Relaxed structures from a DFT study of S on Si's site next to a vacancy of Si in Si (Fd-3m)

They can include metastable forms and reference structures, such as a clean host or a free molecule. Learned potentials proposed many of the starting structures, and made any amorphous part.

A periodic cell (SSi214), relaxed in HSE06:
215
Lattice="16.3327 0 0 0 0 16.3327 0 -16.3327 0" pbc="T T T"
Si 6.113 -10.166 0.638
Si 8.821 -7.46 0.638
Si 11.512 -4.765 0.621
Si 0.679 -15.66 0.683
Si 6.128 -15.649 0.685
Si 11.569 -15.647 0.668
Si 3.399 -12.943 0.689
Si 8.842 -12.915 0.656
Si 14.285 -12.929 0.679
Si 0.665 -10.213 0.685
Si 11.556 -10.196 0.668
Si 3.376 -7.504 0.715
Si 14.271 -7.482 0.667
Si 0.678 -4.767 0.682
Si 6.114 -4.764 0.674
Si 3.402 -2.044 0.683
Si 8.855 -2.044 0.689
Si 14.287 -2.048 0.662
Si 10.207 -14.275 2.022
Si 15.654 -14.29 2.039
Si 2.037 -11.573 2.045
Si 12.922 -11.559 2.031
Si 7.478 -11.537 2.009
Si 10.19 -8.822 2.011
Si 15.635 -8.842 2.038
Si 7.477 -6.119 2.034
Si 12.902 -6.111 2.012
Si 4.761 -3.406 2.044
Si 10.218 -3.4 2.039
Si 15.652 -3.404 2.042
Si 2.044 -0.687 2.048
Si 7.49 -0.679 2.04
Si 12.94 -0.675 2.027
Si 4.766 -14.297 2.051
Si 4.757 -8.855 2.054
Si 2.023 -6.127 2.06
Si 3.408 -15.665 3.415
Si 14.3 -15.654 3.401
Si 8.854 -15.639 3.387
Si 0.683 -12.936 3.408
Si 6.126 -12.912 3.384
Si 11.568 -12.922 3.394
Si 3.399 -10.217 3.415
Si 8.842 -10.183 3.388
Si 14.285 -10.206 3.401
Si 0.663 -7.489 3.415
Si 6.124 -7.483 3.401
Si 11.559 -7.478 3.386
Si 3.402 -4.766 3.409
Si 8.85 -4.764 3.393
Si 14.29 -4.769 3.399
Si 0.693 -2.052 3.417
Si 6.127 -2.043 3.399
Si 11.591 -2.041 3.392
Si 7.495 -14.274 4.746
Si 10.207 -11.549 4.747
Si 10.233 -0.661 4.736
Si 2.048 -14.299 4.771
Si 12.939 -14.282 4.754
Si 4.766 -11.579 4.769
Si 15.654 -11.567 4.762
Si 2.035 -8.846 4.77
Si 7.484 -8.831 4.773
Si 12.926 -8.835 4.755
Si 4.761 -6.13 4.766
Si 10.207 -6.12 4.761
Si 15.663 -6.118 4.793
Si 2.063 -3.411 4.795
Si 7.492 -3.402 4.753
Si 12.949 -3.396 4.767
Si 4.773 -0.696 4.779
Si 15.666 -0.683 4.767
Si 0.698 -15.665 6.137
Si 6.129 -15.637 6.11
Si 11.589 -15.646 6.119
Si 3.408 -12.943 6.137
Si 8.854 -12.914 6.112
Si 14.3 -12.929 6.126
Si 0.679 -10.211 6.132
Si 6.128 -10.213 6.121
Si 11.569 -10.195 6.119
Si 3.405 -7.491 6.133
Si 8.85 -7.463 6.145
Si 14.284 -7.482 6.134
Si 6.135 -4.766 6.116
Si 11.581 -4.765 6.115
Si 14.325 -2.051 6.136
Si 8.868 -2.023 6.081
Si 0.734 -4.781 6.178
Si 3.441 -2.063 6.173
Si 10.237 -3.357 7.449
Si 7.543 -0.641 7.446
Si 4.773 -14.307 7.502
Si 10.233 -14.264 7.466
Si 15.666 -14.295 7.487
Si 2.044 -11.576 7.492
Si 7.49 -11.568 7.484
Si 12.94 -11.554 7.48
Si 4.762 -8.86 7.475
Si 10.204 -8.843 7.49
Si 15.659 -8.835 7.492
Si 7.452 -6.116 7.516
Si 12.923 -6.117 7.501
Si 4.811 -3.454 7.549
Si 15.688 -3.412 7.512
Si 2.06 -0.7 7.505
Si 12.962 -0.673 7.478
Si 2.138 -6.12 7.571
Si 8.868 -15.609 8.828
Si 6.127 -12.926 8.848
Si 11.591 -12.92 8.847
Si 3.402 -10.211 8.848
Si 8.854 -10.215 8.85
Si 8.875 -4.707 8.8
Si 6.201 -2.001 8.806
Si 11.601 -2.03 8.835
Si 3.441 -15.701 8.868
Si 14.325 -15.664 8.856
Si 0.693 -12.945 8.857
Si 14.287 -10.19 8.853
Si 0.701 -7.482 8.856
Si 6.102 -7.518 8.86
Si 11.525 -7.452 8.857
Si 14.303 -4.767 8.857
Si 0.743 -2.081 8.887
Si 3.585 -4.846 9.025
S 7.586 -3.301 10.106
Si 2.063 -14.322 10.216
Si 7.492 -14.281 10.207
Si 12.949 -14.294 10.201
Si 4.761 -11.571 10.211
Si 10.217 -11.566 10.206
Si 15.652 -11.57 10.209
Si 7.487 -8.856 10.194
Si 2.047 -8.85 10.216
Si 12.906 -8.822 10.21
Si 10.133 -6.097 10.244
Si 15.668 -6.125 10.219
Si 12.934 -3.405 10.21
Si 15.688 -0.707 10.217
Si 10.237 -0.644 10.162
Si 2.134 -3.448 10.253
Si 4.812 -0.745 10.259
Si 5.046 -6.182 10.469
Si 8.876 -1.995 11.513
Si 0.734 -15.706 11.586
Si 6.135 -15.644 11.572
Si 11.581 -15.643 11.57
Si 3.402 -12.937 11.571
Si 8.85 -12.92 11.569
Si 14.29 -12.927 11.574
Si 0.678 -10.21 11.572
Si 6.114 -10.201 11.569
Si 11.512 -10.148 11.57
Si 3.428 -7.504 11.569
Si 14.286 -7.478 11.57
Si 8.609 -7.321 11.584
Si 0.713 -4.78 11.585
Si 11.551 -4.758 11.563
Si 14.303 -2.052 11.572
Si 3.587 -2.222 11.65
Si 6.873 -5.816 12.625
Si 4.761 -14.294 12.935
Si 10.207 -14.288 12.925
Si 15.664 -14.321 12.923
Si 2.023 -11.587 12.932
Si 7.477 -11.561 12.924
Si 12.902 -11.539 12.916
Si 4.717 -8.886 12.949
Si 15.647 -8.844 12.931
Si 10.092 -8.738 12.884
Si 2.075 -6.14 12.944
Si 12.913 -6.12 12.925
Si 10.133 -3.439 12.903
Si 15.668 -3.414 12.93
Si 2.139 -0.767 12.925
Si 7.452 -0.711 12.921
Si 12.923 -0.695 12.923
Si 5.048 -3.665 12.989
Si 8.61 -4.778 14.128
Si 6.031 -7.404 14.21
Si 3.405 -15.661 14.296
Si 8.85 -15.673 14.268
Si 14.284 -15.662 14.287
Si 0.663 -12.943 14.294
Si 6.124 -12.929 14.288
Si 11.559 -12.913 14.283
Si 3.376 -10.242 14.309
Si 8.821 -10.166 14.265
Si 14.271 -10.195 14.287
Si 0.684 -7.487 14.292
Si 11.512 -7.461 14.266
Si 3.428 -4.765 14.309
Si 14.286 -4.765 14.283
Si 0.701 -2.052 14.287
Si 6.103 -2.055 14.324
Si 11.525 -2.052 14.258
Si 10.092 -6.079 15.544
Si 7.484 -14.301 15.636
Si 12.926 -14.283 15.64
Si 15.635 -11.566 15.647
Si 10.19 -11.538 15.627
Si 7.446 -8.771 15.576
Si 12.894 -8.825 15.63
Si 15.647 -6.126 15.649
Si 12.906 -3.404 15.627
Si 10.204 -0.685 15.648
Si 15.659 -0.687 15.64
Si 2.035 -14.298 15.651
Si 4.757 -11.581 15.66
Si 2.028 -8.857 15.663
Si 4.717 -6.144 15.692
Si 2.047 -3.411 15.655
Si 7.488 -3.388 15.662
Si 4.763 -0.67 15.665

A periodic cell (SSi214, charge -1, net moment 1 μB), relaxed in HSE06:
215
Lattice="16.3327 0 0 0 0 16.3327 0 -16.3327 0" pbc="T T T"
Si 6.102 -15.634 0.644
S 8.769 -1.958 0.597
Si 11.563 -15.7 0.72
Si 0.684 -15.645 0.678
Si 3.405 -12.919 0.676
Si 8.851 -12.924 0.681
Si 14.275 -12.943 0.683
Si 0.673 -10.2 0.686
Si 6.138 -10.19 0.684
Si 11.565 -10.192 0.691
Si 3.422 -7.473 0.687
Si 14.264 -7.453 0.705
Si 8.855 -7.427 0.715
Si 0.679 -4.763 0.686
Si 6.174 -4.755 0.739
Si 3.396 -2.042 0.681
Si 14.302 -2.032 0.671
Si 11.486 -4.489 0.986
Si 4.761 -14.286 2.044
Si 10.21 -14.296 2.036
Si 15.642 -14.302 2.042
Si 2.036 -11.569 2.044
Si 7.494 -11.561 2.044
Si 12.925 -11.567 2.042
Si 15.639 -8.834 2.044
Si 2.045 -6.124 2.044
Si 4.76 -3.403 2.041
Si 15.646 -3.406 2.045
Si 2.038 -0.68 2.042
Si 7.459 -0.669 1.991
Si 4.77 -8.843 2.052
Si 10.214 -8.819 2.053
Si 7.554 -6.071 2.14
Si 12.897 -6.067 2.052
Si 12.907 -0.763 2.076
Si 11.487 -2.347 3.127
Si 9.043 -4.609 3.246
Si 3.411 -15.662 3.4
Si 8.898 -15.721 3.374
Si 14.273 -15.676 3.383
Si 0.676 -12.938 3.398
Si 6.142 -12.941 3.398
Si 11.571 -12.937 3.404
Si 3.409 -10.217 3.4
Si 8.854 -10.196 3.404
Si 14.287 -10.206 3.407
Si 0.69 -7.495 3.407
Si 6.134 -7.472 3.394
Si 11.565 -7.454 3.423
Si 3.407 -4.771 3.409
Si 14.309 -4.783 3.422
Si 6.175 -2.1 3.394
Si 0.679 -2.047 3.402
Si 10.276 -0.854 4.621
Si 7.504 -14.337 4.731
Si 10.151 -6.084 4.723
Si 7.554 -3.501 4.709
Si 12.897 -3.413 4.706
Si 4.799 -0.694 4.735
Si 2.041 -14.3 4.76
Si 12.924 -14.318 4.755
Si 4.775 -11.579 4.761
Si 10.209 -11.571 4.76
Si 15.646 -11.578 4.762
Si 2.048 -8.859 4.767
Si 7.487 -8.837 4.765
Si 12.923 -8.84 4.763
Si 4.77 -6.132 4.771
Si 15.671 -6.135 4.774
Si 2.045 -3.405 4.763
Si 15.638 -0.69 4.756
Si 11.543 -15.73 6.047
Si 0.673 -15.663 6.116
Si 6.139 -15.668 6.115
Si 8.854 -12.955 6.104
Si 3.405 -12.937 6.119
Si 14.28 -12.945 6.119
Si 0.677 -10.216 6.125
Si 6.133 -10.209 6.12
Si 11.569 -10.209 6.128
Si 3.405 -7.49 6.128
Si 8.863 -7.477 6.116
Si 14.294 -7.49 6.129
Si 0.69 -4.768 6.134
Si 6.135 -4.756 6.111
Si 11.565 -4.784 6.093
Si 8.856 -2.076 6.065
Si 14.264 -2.066 6.092
Si 3.422 -2.048 6.111
Si 10.22 -14.332 7.445
Si 4.771 -14.3 7.474
Si 15.649 -14.298 7.481
Si 2.044 -11.574 7.484
Si 7.494 -11.58 7.474
Si 12.928 -11.577 7.485
Si 15.651 -8.852 7.49
Si 4.771 -8.849 7.488
Si 10.203 -8.848 7.487
Si 2.048 -6.128 7.497
Si 7.487 -6.127 7.475
Si 12.923 -6.124 7.479
Si 4.77 -3.414 7.482
Si 10.214 -3.414 7.458
Si 15.639 -3.405 7.473
Si 2.045 -0.687 7.472
Si 7.514 -0.706 7.452
Si 12.92 -0.695 7.458
Si 3.402 -15.656 8.835
Si 8.85 -15.663 8.827
Si 14.277 -15.663 8.83
Si 0.677 -12.933 8.842
Si 6.126 -12.931 8.838
Si 11.561 -12.949 8.832
Si 3.403 -10.207 8.846
Si 6.133 -7.481 8.848
Si 11.569 -7.489 8.848
Si 8.854 -4.765 8.834
Si 14.287 -4.768 8.845
Si 11.565 -2.052 8.831
Si 0.673 -2.047 8.838
Si 6.138 -2.046 8.829
Si 8.85 -10.212 8.851
Si 14.286 -10.212 8.851
Si 0.677 -7.486 8.854
Si 3.409 -4.762 8.856
Si 2.04 -14.293 10.201
Si 7.493 -14.292 10.191
Si 12.927 -14.297 10.203
Si 4.767 -11.566 10.205
Si 10.213 -11.571 10.21
Si 15.652 -11.57 10.209
Si 2.044 -8.845 10.212
Si 7.494 -8.835 10.219
Si 12.928 -8.846 10.216
Si 4.775 -6.123 10.218
Si 10.209 -6.121 10.209
Si 15.646 -6.123 10.217
Si 2.036 -3.405 10.208
Si 7.494 -3.405 10.2
Si 12.925 -3.403 10.206
Si 4.77 -0.685 10.189
Si 10.212 -0.685 10.196
Si 15.636 -0.685 10.204
Si 6.118 -15.642 11.549
Si 0.67 -15.652 11.559
Si 11.567 -15.66 11.569
Si 3.398 -12.924 11.563
Si 8.844 -12.928 11.566
Si 14.284 -12.928 11.567
Si 0.677 -10.203 11.572
Si 6.126 -10.199 11.57
Si 11.561 -10.193 11.588
Si 3.405 -7.48 11.576
Si 8.854 -7.466 11.594
Si 14.28 -7.48 11.584
Si 0.676 -4.759 11.577
Si 6.142 -4.759 11.58
Si 11.571 -4.765 11.576
Si 3.405 -2.037 11.558
Si 8.851 -2.042 11.562
Si 14.275 -2.045 11.582
Si 4.763 -14.282 12.921
Si 10.213 -14.286 12.925
Si 15.644 -14.29 12.929
Si 2.04 -11.562 12.932
Si 7.493 -11.553 12.931
Si 12.927 -11.564 12.936
Si 4.771 -8.835 12.939
Si 15.649 -8.842 12.937
Si 2.041 -6.121 12.939
Si 4.761 -3.405 12.925
Si 10.21 -3.397 12.934
Si 15.642 -3.404 12.941
Si 2.038 -0.679 12.916
Si 7.479 -0.672 12.903
Si 10.22 -8.806 12.971
Si 7.504 -6.092 12.976
Si 12.924 -6.116 12.957
Si 12.906 -0.684 12.959
Si 14.291 -15.657 14.296
Si 3.386 -15.636 14.275
Si 8.815 -15.631 14.27
Si 0.67 -12.921 14.291
Si 6.118 -12.91 14.281
Si 11.567 -12.93 14.298
Si 3.402 -10.196 14.295
Si 8.85 -10.188 14.302
Si 14.277 -10.192 14.301
Si 0.673 -7.477 14.301
Si 6.139 -7.477 14.306
Si 3.411 -4.761 14.3
Si 14.273 -4.744 14.315
Si 11.563 -2.081 14.339
Si 0.684 -2.039 14.284
Si 6.102 -2.005 14.273
Si 11.543 -7.408 14.369
Si 8.898 -4.735 14.359
Si 7.479 -14.265 15.644
Si 7.459 -3.353 15.641
Si 4.732 -0.669 15.64
Si 10.164 -0.658 15.63
Si 2.038 -14.277 15.65
Si 12.906 -14.32 15.655
Si 10.212 -11.558 15.656
Si 15.636 -11.565 15.656
Si 4.77 -11.55 15.656
Si 2.044 -8.833 15.659
Si 7.514 -8.814 15.678
Si 12.92 -8.819 15.666
Si 4.799 -6.096 15.665
Si 15.638 -6.117 15.662
Si 2.038 -3.403 15.652
Si 12.906 -3.437 15.735
Si 15.665 -0.68 15.651
Si 10.276 -5.982 15.825

A periodic cell (SSi214, charge +1, net moment 1 μB), relaxed in HSE06:
215
Lattice="16.3327 0 0 0 0 16.3327 0 -16.3327 0" pbc="T T T"
Si 0.685 -15.659 0.674
Si 6.132 -15.671 0.658
Si 11.576 -15.642 0.67
Si 3.401 -12.945 0.673
Si 8.843 -12.921 0.658
Si 14.289 -12.929 0.679
Si 0.667 -10.219 0.682
Si 6.112 -10.194 0.667
Si 11.559 -10.201 0.674
Si 3.369 -7.516 0.732
Si 8.833 -7.473 0.672
Si 14.273 -7.484 0.673
Si 0.692 -4.774 0.667
Si 6.12 -4.766 0.694
Si 11.547 -4.753 0.658
Si 3.412 -2.052 0.672
Si 8.868 -2.018 0.716
Si 14.297 -2.043 0.658
Si 4.769 -14.306 2.026
Si 10.212 -14.272 2.025
Si 15.657 -14.292 2.035
Si 2.038 -11.581 2.036
Si 7.482 -11.555 2.027
Si 12.926 -11.561 2.035
Si 10.199 -8.836 2.032
Si 15.637 -8.848 2.036
Si 7.482 -6.122 2.049
Si 12.912 -6.117 2.026
Si 4.763 -3.403 2.049
Si 15.663 -3.404 2.027
Si 2.05 -0.686 2.032
Si 12.946 -0.674 2.025
Si 4.756 -8.866 2.063
Si 2.02 -6.13 2.063
Si 10.224 -3.394 2.052
Si 7.491 -0.662 2.052
Si 3.407 -15.657 3.397
Si 14.3 -15.65 3.398
Si 8.854 -15.624 3.397
Si 0.681 -12.935 3.403
Si 6.124 -12.929 3.386
Si 11.568 -12.918 3.398
Si 3.394 -10.229 3.413
Si 8.841 -10.191 3.4
Si 14.284 -10.205 3.403
Si 0.656 -7.492 3.413
Si 6.122 -7.488 3.405
Si 11.561 -7.479 3.397
Si 3.398 -4.764 3.405
Si 8.852 -4.759 3.399
Si 14.289 -4.762 3.386
Si 0.694 -2.045 3.4
Si 6.127 -2.033 3.399
Si 11.594 -2.031 3.397
Si 10.233 -0.652 4.737
Si 2.048 -14.296 4.762
Si 7.494 -14.268 4.761
Si 12.939 -14.28 4.754
Si 4.763 -11.585 4.768
Si 10.206 -11.551 4.758
Si 15.651 -11.567 4.76
Si 2.029 -8.856 4.762
Si 7.482 -8.832 4.778
Si 12.923 -8.838 4.762
Si 4.756 -6.13 4.758
Si 10.206 -6.116 4.765
Si 15.633 -6.123 4.768
Si 2.054 -3.404 4.778
Si 7.492 -3.393 4.75
Si 12.95 -3.391 4.761
Si 4.769 -0.679 4.765
Si 15.667 -0.68 4.758
Si 0.693 -15.657 6.127
Si 6.126 -15.637 6.113
Si 11.583 -15.635 6.12
Si 3.405 -12.945 6.137
Si 8.846 -12.901 6.128
Si 14.295 -12.924 6.125
Si 0.674 -10.212 6.132
Si 6.12 -10.209 6.123
Si 11.562 -10.192 6.127
Si 3.394 -7.492 6.116
Si 8.846 -7.458 6.146
Si 14.273 -7.481 6.137
Si 0.677 -4.765 6.123
Si 6.127 -4.759 6.1
Si 11.582 -4.76 6.113
Si 3.427 -2.04 6.146
Si 8.869 -2.017 6.078
Si 14.317 -2.039 6.128
Si 10.241 -3.346 7.443
Si 7.539 -0.644 7.443
Si 4.773 -14.303 7.503
Si 10.224 -14.259 7.473
Si 15.663 -14.288 7.482
Si 2.043 -11.574 7.49
Si 12.931 -11.555 7.482
Si 7.482 -11.548 7.5
Si 4.753 -8.846 7.475
Si 10.196 -8.833 7.496
Si 15.644 -8.843 7.49
Si 2.039 -6.133 7.475
Si 7.455 -6.09 7.505
Si 12.915 -6.113 7.503
Si 4.795 -3.43 7.505
Si 15.67 -3.404 7.5
Si 2.053 -0.689 7.496
Si 12.959 -0.661 7.473
Si 8.862 -15.613 8.83
Si 3.401 -10.206 8.848
Si 0.679 -7.485 8.848
Si 8.877 -4.691 8.795
Si 6.195 -2.009 8.795
Si 11.605 -2.023 8.83
Si 3.437 -15.699 8.864
Si 14.312 -15.645 8.851
Si 0.692 -12.943 8.855
Si 6.124 -12.922 8.853
Si 11.573 -12.906 8.851
Si 8.833 -10.176 8.869
Si 14.275 -10.194 8.855
Si 6.1 -7.476 8.851
Si 11.519 -7.448 8.864
Si 3.41 -4.786 8.851
Si 14.296 -4.761 8.852
Si 0.71 -2.053 8.868
S 7.577 -3.308 10.108
Si 2.065 -14.319 10.213
Si 7.491 -14.281 10.208
Si 12.936 -14.282 10.2
Si 4.76 -11.564 10.213
Si 15.644 -11.574 10.205
Si 10.199 -11.547 10.211
Si 2.026 -8.86 10.206
Si 7.456 -8.806 10.224
Si 12.899 -8.82 10.213
Si 4.714 -6.171 10.209
Si 10.138 -6.069 10.244
Si 15.654 -6.126 10.213
Si 2.08 -3.429 10.224
Si 12.937 -3.395 10.208
Si 4.817 -0.747 10.244
Si 15.671 -0.687 10.211
Si 10.241 -0.645 10.159
Si 8.883 -2.002 11.507
Si 0.745 -15.714 11.576
Si 6.135 -15.651 11.568
Si 11.579 -15.64 11.569
Si 3.404 -12.935 11.57
Si 8.845 -12.917 11.57
Si 14.288 -12.93 11.573
Si 0.667 -10.218 11.57
Si 6.109 -10.193 11.575
Si 11.504 -10.141 11.576
Si 3.379 -7.507 11.582
Si 14.283 -7.481 11.57
Si 8.628 -7.286 11.6
Si 0.692 -4.776 11.575
Si 11.567 -4.75 11.568
Si 3.599 -2.257 11.6
Si 14.302 -2.041 11.57
Si 4.765 -14.297 12.929
Si 10.205 -14.287 12.922
Si 15.677 -14.32 12.919
Si 2.034 -11.578 12.929
Si 7.476 -11.556 12.926
Si 12.898 -11.541 12.919
Si 15.641 -8.852 12.929
Si 4.743 -8.848 12.946
Si 10.092 -8.73 12.911
Si 2.037 -6.143 12.946
Si 12.921 -6.12 12.929
Si 7.132 -5.827 12.946
Si 5.058 -3.753 12.946
Si 10.168 -3.419 12.908
Si 15.662 -3.409 12.926
Si 2.155 -0.793 12.911
Si 7.467 -0.717 12.908
Si 12.931 -0.681 12.922
Si 3.419 -15.683 14.279
Si 8.852 -15.674 14.267
Si 14.298 -15.657 14.285
Si 0.679 -12.943 14.288
Si 6.124 -12.929 14.285
Si 11.562 -12.92 14.285
Si 3.388 -10.218 14.298
Si 8.824 -10.174 14.278
Si 14.275 -10.207 14.288
Si 0.668 -7.497 14.298
Si 11.535 -7.466 14.279
Si 6.065 -7.443 14.301
Si 3.443 -4.821 14.301
Si 14.289 -4.762 14.285
Si 8.765 -4.736 14.28
Si 0.712 -2.061 14.278
Si 6.15 -2.12 14.28
Si 11.545 -2.034 14.267
Si 2.047 -14.311 15.638
Si 7.486 -14.302 15.631
Si 12.935 -14.283 15.64
Si 15.643 -11.575 15.644
Si 10.197 -11.547 15.633
Si 7.466 -8.814 15.635
Si 12.907 -8.838 15.637
Si 10.167 -6.108 15.625
Si 2.071 -3.419 15.635
Si 12.916 -3.4 15.631
Si 4.778 -0.718 15.625
Si 15.672 -0.688 15.633
Si 4.758 -11.575 15.651
Si 2.028 -8.857 15.662
Si 4.724 -6.161 15.728
Si 15.643 -6.127 15.651
Si 7.509 -3.377 15.712
Si 10.21 -0.676 15.652

A periodic cell (SSi214, charge -1, net moment 1 μB), relaxed in HSE06:
215
Lattice="16.3327 0 0 0 0 16.3327 0 -16.3327 0" pbc="T T T"
Si 0.684 -15.657 0.674
Si 6.123 -15.661 0.668
Si 11.569 -15.649 0.67
Si 3.403 -12.937 0.672
Si 8.841 -12.925 0.661
Si 14.289 -12.929 0.677
Si 0.675 -10.211 0.677
Si 6.121 -10.193 0.665
Si 11.561 -10.201 0.674
Si 3.391 -7.495 0.697
Si 8.836 -7.477 0.664
Si 14.281 -7.483 0.672
Si 0.693 -4.765 0.665
Si 6.12 -4.765 0.671
Si 11.557 -4.763 0.668
Si 3.409 -2.049 0.664
Si 8.847 -2.039 0.691
Si 14.294 -2.044 0.661
Si 4.767 -14.298 2.034
Si 10.207 -14.28 2.028
Si 15.655 -14.293 2.035
Si 2.04 -11.575 2.035
Si 7.479 -11.559 2.031
Si 12.926 -11.563 2.035
Si 4.758 -8.855 2.048
Si 10.196 -8.836 2.031
Si 15.643 -8.846 2.035
Si 2.031 -6.127 2.048
Si 7.479 -6.122 2.037
Si 12.921 -6.119 2.034
Si 4.763 -3.406 2.037
Si 10.214 -3.399 2.043
Si 15.659 -3.406 2.031
Si 2.049 -0.689 2.031
Si 7.487 -0.672 2.043
Si 12.938 -0.678 2.028
Si 3.405 -15.659 3.4
Si 14.296 -15.653 3.398
Si 8.847 -15.637 3.396
Si 0.681 -12.933 3.402
Si 6.121 -12.928 3.394
Si 11.565 -12.922 3.399
Si 3.398 -10.218 3.406
Si 8.839 -10.192 3.403
Si 14.285 -10.204 3.402
Si 0.667 -7.487 3.406
Si 6.121 -7.484 3.403
Si 11.559 -7.48 3.4
Si 3.402 -4.764 3.403
Si 8.846 -4.763 3.397
Si 14.29 -4.764 3.394
Si 0.693 -2.047 3.403
Si 6.123 -2.04 3.397
Si 11.582 -2.038 3.396
Si 10.223 -0.663 4.744
Si 2.046 -14.296 4.763
Si 7.489 -14.278 4.763
Si 12.934 -14.284 4.756
Si 4.764 -11.577 4.767
Si 10.203 -11.556 4.76
Si 15.652 -11.567 4.761
Si 2.036 -8.849 4.762
Si 7.478 -8.832 4.78
Si 12.922 -8.84 4.763
Si 4.755 -6.13 4.765
Si 10.197 -6.121 4.769
Si 15.642 -6.121 4.767
Si 2.054 -3.408 4.78
Si 7.484 -3.402 4.755
Si 12.94 -3.397 4.764
Si 4.765 -0.688 4.769
Si 15.662 -0.683 4.76
Si 0.691 -15.659 6.129
Si 6.121 -15.645 6.119
Si 11.576 -15.642 6.122
Si 3.403 -12.939 6.133
Si 8.841 -12.909 6.129
Si 14.293 -12.926 6.126
Si 0.677 -10.209 6.129
Si 6.112 -10.203 6.128
Si 11.559 -10.195 6.129
Si 3.394 -7.491 6.128
Si 14.279 -7.482 6.133
Si 0.683 -4.773 6.128
Si 6.123 -4.762 6.118
Si 11.573 -4.765 6.119
Si 8.858 -2.028 6.09
Si 14.309 -2.044 6.129
Si 8.832 -7.455 6.157
Si 3.43 -2.053 6.157
Si 4.767 -14.3 7.501
Si 10.217 -14.269 7.476
Si 15.66 -14.291 7.484
Si 2.045 -11.569 7.491
Si 12.928 -11.558 7.484
Si 7.48 -11.549 7.496
Si 4.77 -8.832 7.492
Si 10.191 -8.836 7.497
Si 15.649 -8.841 7.491
Si 2.054 -6.115 7.493
Si 7.426 -6.115 7.533
Si 12.918 -6.118 7.501
Si 4.771 -3.459 7.533
Si 10.225 -3.365 7.461
Si 15.669 -3.405 7.496
Si 2.049 -0.694 7.497
Si 7.521 -0.661 7.461
Si 12.949 -0.669 7.477
Si 8.854 -15.624 8.837
Si 3.399 -10.196 8.845
Si 0.69 -7.486 8.845
Si 8.856 -4.712 8.817
Si 6.174 -2.029 8.817
Si 11.594 -2.032 8.837
Si 3.434 -15.697 8.862
Si 14.306 -15.651 8.852
Si 0.691 -12.939 8.852
Si 6.121 -12.92 8.852
Si 11.567 -12.912 8.852
Si 8.82 -10.173 8.872
Si 14.279 -10.195 8.852
Si 11.521 -7.451 8.862
Si 6.025 -7.43 8.912
Si 3.456 -4.861 8.912
Si 14.298 -4.765 8.852
Si 0.713 -2.066 8.872
S 7.568 -3.317 10.127
Si 2.061 -14.314 10.212
Si 7.484 -14.283 10.21
Si 12.931 -14.287 10.202
Si 4.761 -11.555 10.212
Si 15.647 -11.571 10.208
Si 10.196 -11.547 10.209
Si 2.049 -8.837 10.221
Si 7.45 -8.786 10.214
Si 12.904 -8.825 10.212
Si 15.663 -6.125 10.212
Si 2.1 -3.436 10.213
Si 12.935 -3.402 10.21
Si 10.228 -0.657 10.174
Si 15.671 -0.69 10.209
Si 10.138 -6.095 10.256
Si 4.791 -0.747 10.256
Si 4.919 -5.968 10.401
Si 3.442 -7.444 11.509
Si 8.868 -2.018 11.522
Si 0.72 -15.691 11.578
Si 6.128 -15.655 11.568
Si 11.573 -15.645 11.572
Si 3.405 -12.93 11.567
Si 8.841 -12.917 11.57
Si 14.287 -12.931 11.571
Si 0.678 -10.208 11.561
Si 6.112 -10.178 11.572
Si 11.527 -10.166 11.578
Si 14.288 -7.48 11.567
Si 8.672 -7.341 11.634
Si 0.707 -4.773 11.572
Si 11.563 -4.757 11.568
Si 3.544 -2.213 11.634
Si 14.301 -2.044 11.57
Si 7.179 -5.848 12.845
Si 5.038 -3.705 12.846
Si 4.761 -14.296 12.93
Si 10.199 -14.289 12.925
Si 15.666 -14.308 12.92
Si 2.037 -11.568 12.927
Si 7.474 -11.551 12.924
Si 12.91 -11.552 12.92
Si 4.742 -8.814 12.923
Si 10.129 -8.768 12.901
Si 15.65 -8.848 12.927
Si 2.072 -6.144 12.923
Si 12.922 -6.125 12.93
Si 10.159 -3.44 12.922
Si 15.667 -3.412 12.923
Si 2.118 -0.756 12.901
Si 7.445 -0.726 12.922
Si 12.929 -0.686 12.925
Si 3.41 -15.677 14.282
Si 8.842 -15.679 14.264
Si 14.295 -15.657 14.286
Si 0.68 -12.936 14.286
Si 6.123 -12.927 14.283
Si 11.561 -12.923 14.286
Si 3.402 -10.2 14.281
Si 8.832 -10.178 14.279
Si 14.282 -10.205 14.286
Si 0.686 -7.483 14.281
Si 11.541 -7.476 14.282
Si 6.113 -7.426 14.255
Si 3.459 -4.772 14.255
Si 8.763 -4.797 14.265
Si 14.291 -4.763 14.283
Si 0.707 -2.054 14.279
Si 6.089 -2.122 14.265
Si 11.539 -2.043 14.264
Si 2.046 -14.304 15.639
Si 7.482 -14.302 15.633
Si 12.931 -14.288 15.642
Si 4.758 -11.566 15.645
Si 10.196 -11.551 15.635
Si 15.647 -11.571 15.644
Si 7.46 -8.812 15.622
Si 12.914 -8.839 15.639
Si 10.183 -6.103 15.631
Si 15.653 -6.127 15.645
Si 2.073 -3.426 15.622
Si 12.916 -3.404 15.633
Si 4.782 -0.702 15.631
Si 10.202 -0.684 15.649
Si 15.667 -0.689 15.635
Si 2.036 -8.85 15.652
Si 4.743 -6.143 15.667
Si 7.494 -3.391 15.661
